Relaxed surfaces of CoCrV3B4 (Cm)

Miller indices refer to the conventional cell with roughly a = 8.0 Å, b = 3.0 Å, c = 7.1 Å, beta = 109.8°. A slab's termination, or an adsorbate's site, needn't be the most stable one. Unless it was free, the lattice is the bulk crystal's, which may come from another functional.

A (112) slab (24 B, 6 Co, 6 Cr and 18 V atoms), relaxed in r2SCAN with the first 18 atoms held:
54
Lattice="4.2778 0 0 0.102 9.2869 0 0 0 25.4845" pbc="T T F"
B 4.097 1.275 11.32
B 1.035 6.492 11.375
V 1.131 8.69 11.532
V 2.167 4.603 11.561
Co 4.246 3.25 11.724
V 2.046 1.863 11.92
Cr 3.214 7.068 11.96
B 0.111 5.206 12.144
B 3.289 9.26 12.113
B 3.033 3.249 13.341
B 4.249 8.465 13.395
V 4.242 1.377 13.552
V 1.102 6.576 13.582
Co 3.181 5.224 13.744
V 0.981 3.836 13.94
Cr 2.149 9.041 13.98
B 2.122 1.947 14.133
B 3.325 7.179 14.164
B 3.252 2.648 7.377
B 2.151 6.706 7.362
V 4.279 0.703 7.621
V 3.279 4.779 7.614
Co 2.169 8.646 7.742
B 2.2 1.379 7.752
B 1.167 5.356 7.926
V 4.254 7.21 7.899
Cr 1.037 3.183 7.998
B 0.969 8.559 9.315
B 2.065 4.537 9.362
Co 1.061 1.23 9.617
V 3.227 2.641 9.577
V 2.205 6.725 9.555
Cr 4.261 5.092 9.917
V 3.19 9.171 9.901
B 1.168 3.214 10.127
B 4.348 7.275 10.098
B 3.094 1.163 15.403
B 1.986 5.241 15.376
V 3.197 3.346 15.597
V 4.344 8.564 15.586
Cr 0.977 1.706 15.937
V 4.209 5.809 15.921
Co 2.1 7.241 15.896
B 1.096 3.895 16.132
B 2.282 9.187 16.158
V 3.185 1.225 17.586
B 2.003 3.075 17.631
V 2.129 5.254 17.579
Co 1.096 9.085 17.721
Cr 4.191 3.629 17.785
B 0.937 7.072 17.789
V 3.146 7.736 17.915
B 0.996 1.752 18.1
B 4.208 5.746 18.132

A (31-1) slab (24 B, 6 Co, 6 Cr and 18 V atoms), relaxed in r2SCAN with the first 18 atoms held:
54
Lattice="6.043 0 0 -2.2023 6.6466 0 0 0 25.3916" pbc="T T F"
B 3.836 0.494 11.341
B 1.659 4.219 11.276
V 3.867 4.188 11.495
V 0.047 0.483 11.612
Co 0.05 3.1 11.699
Cr 0.073 5.663 11.807
V 2.274 1.963 11.901
B 4.48 1.955 12.117
B 2.313 5.652 12.062
B 1.575 0.43 13.339
B -0.603 4.155 13.274
V 1.606 4.124 13.493
V 3.829 0.419 13.611
Co 3.832 3.036 13.697
Cr 3.855 5.6 13.805
V 0.013 1.899 13.899
B 2.219 1.891 14.115
B 0.052 5.588 14.06
B 0.115 4.193 7.346
B 2.228 0.586 7.406
V 2.302 4.303 7.617
V 4.522 0.565 7.767
B 2.887 2.058 7.792
Co 4.494 3.241 7.755
B 0.719 5.748 7.795
V 0.693 2.1 7.888
Cr -1.468 5.821 7.938
B 3.941 4.318 9.308
B 0.054 0.575 9.363
V 0.099 4.282 9.538
V 2.298 0.543 9.637
Co 2.37 3.15 9.609
Cr 2.297 5.746 9.784
V 4.533 2.042 9.879
B 0.721 2.052 10.101
B -1.47 5.735 10.091
B 5.356 0.349 15.32
B 3.155 4.051 15.282
V -0.642 4.051 15.521
V 1.595 0.33 15.634
Cr 1.629 5.537 15.748
Co 1.515 2.961 15.784
V 3.791 1.817 15.862
B 3.82 5.506 16.03
B -0.064 1.789 16.097
V 5.369 0.256 17.541
V 3.183 3.999 17.495
Cr -0.603 5.485 17.528
B 3.131 0.337 17.573
B 0.966 4.035 17.567
Co -0.632 2.855 17.658
V 1.563 1.81 17.811
B 3.732 1.904 18.048
B 1.589 5.494 17.966

A (001) slab (16 B, 4 Co, 4 Cr and 12 V atoms), relaxed in r2SCAN with the first 10 atoms held:
36
Lattice="4.2778 0 0 2.1294 5.6482 0 0 0 27.8465" pbc="T T F"
V 3.194 0.409 12.793
B 0.967 1.248 12.793
V 4.258 3.233 12.793
B 2.032 4.072 12.793
Co 2.181 2.403 13.923
Co 3.245 5.227 13.923
B 2.324 0.737 15.029
V 4.379 1.575 15.004
B 3.389 3.561 15.029
V 5.444 4.399 15.004
Co 3.216 0.4 7.356
B 4.346 1.603 8.4
V 2.186 2.371 8.427
B 5.396 4.388 8.39
V 3.225 5.281 8.404
B 1.007 1.236 9.844
Cr 4.257 3.231 9.811
B 2.085 4.053 9.824
Cr 3.173 0.414 9.872
B 4.331 1.591 11.313
V 2.171 2.408 11.301
B 5.401 4.416 11.305
V 3.239 5.229 11.302
B 3.252 0.386 16.483
Cr 2.212 2.395 16.491
B 4.312 3.215 16.487
Cr 3.281 5.211 16.495
V 4.426 1.559 17.922
B 2.303 0.745 17.952
B 3.349 3.573 17.972
V 5.472 4.389 17.974
B 3.233 0.382 19.417
V 2.219 2.343 19.407
B 4.307 3.243 19.43
V 3.261 5.251 19.392
Co 4.37 1.582 20.476

A (20-1) slab (24 B, 6 Co, 6 Cr and 18 V atoms), relaxed in r2SCAN with the first 20 atoms held:
54
Lattice="6.0363 0 0 1.5091 6.8374 0 0 0 26.2273" pbc="T T F"
Co 1.509 3.892 11.169
Co 4.527 3.892 11.169
Cr 1.509 1.407 11.81
Cr 4.527 1.407 11.81
B 3.018 2.989 12.132
B 6.036 2.989 12.132
V 3.018 5.381 12.506
V 6.036 5.381 12.506
B 3.018 0.141 12.787
B 6.036 0.141 12.787
B 3.018 1.807 13.437
B 6.036 1.807 13.437
V 1.509 3.398 13.708
V 4.527 3.398 13.708
B 1.509 5.766 14.083
B 4.527 5.766 14.083
V 1.509 0.544 14.435
V 4.527 0.544 14.435
Co 3.018 4.84 15.058
Co 6.036 4.84 15.058
Co 6.036 2.935 7.333
Cr 3.022 0.531 8.111
Cr 6.034 0.515 8.131
B 1.503 2.027 8.248
B 4.534 2.032 8.252
V 1.457 4.349 8.624
V 4.577 4.336 8.63
B 3.022 5.985 8.837
B 6.033 6.013 8.884
B 1.509 0.84 9.572
B 4.529 0.851 9.588
V 3.017 2.453 9.796
V 6.04 2.462 9.85
B 3.017 4.775 10.133
B 6.037 4.812 10.179
V 1.513 6.412 10.547
V 4.524 6.416 10.549
Cr 3.024 2.355 15.701
Cr 6.029 2.363 15.704
B 1.509 3.933 16.013
B 4.528 3.972 16.068
V 1.504 6.325 16.37
V 4.528 6.333 16.424
B 1.503 1.088 16.652
B 4.53 1.108 16.672
B 1.51 2.755 17.303
B 4.527 2.79 17.367
V 2.959 4.425 17.571
V 6.096 4.443 17.57
B 3.019 6.711 17.959
B 6.034 6.725 17.964
V 3.008 1.442 18.208
V 6.043 1.416 18.2
Co 1.513 5.808 18.89
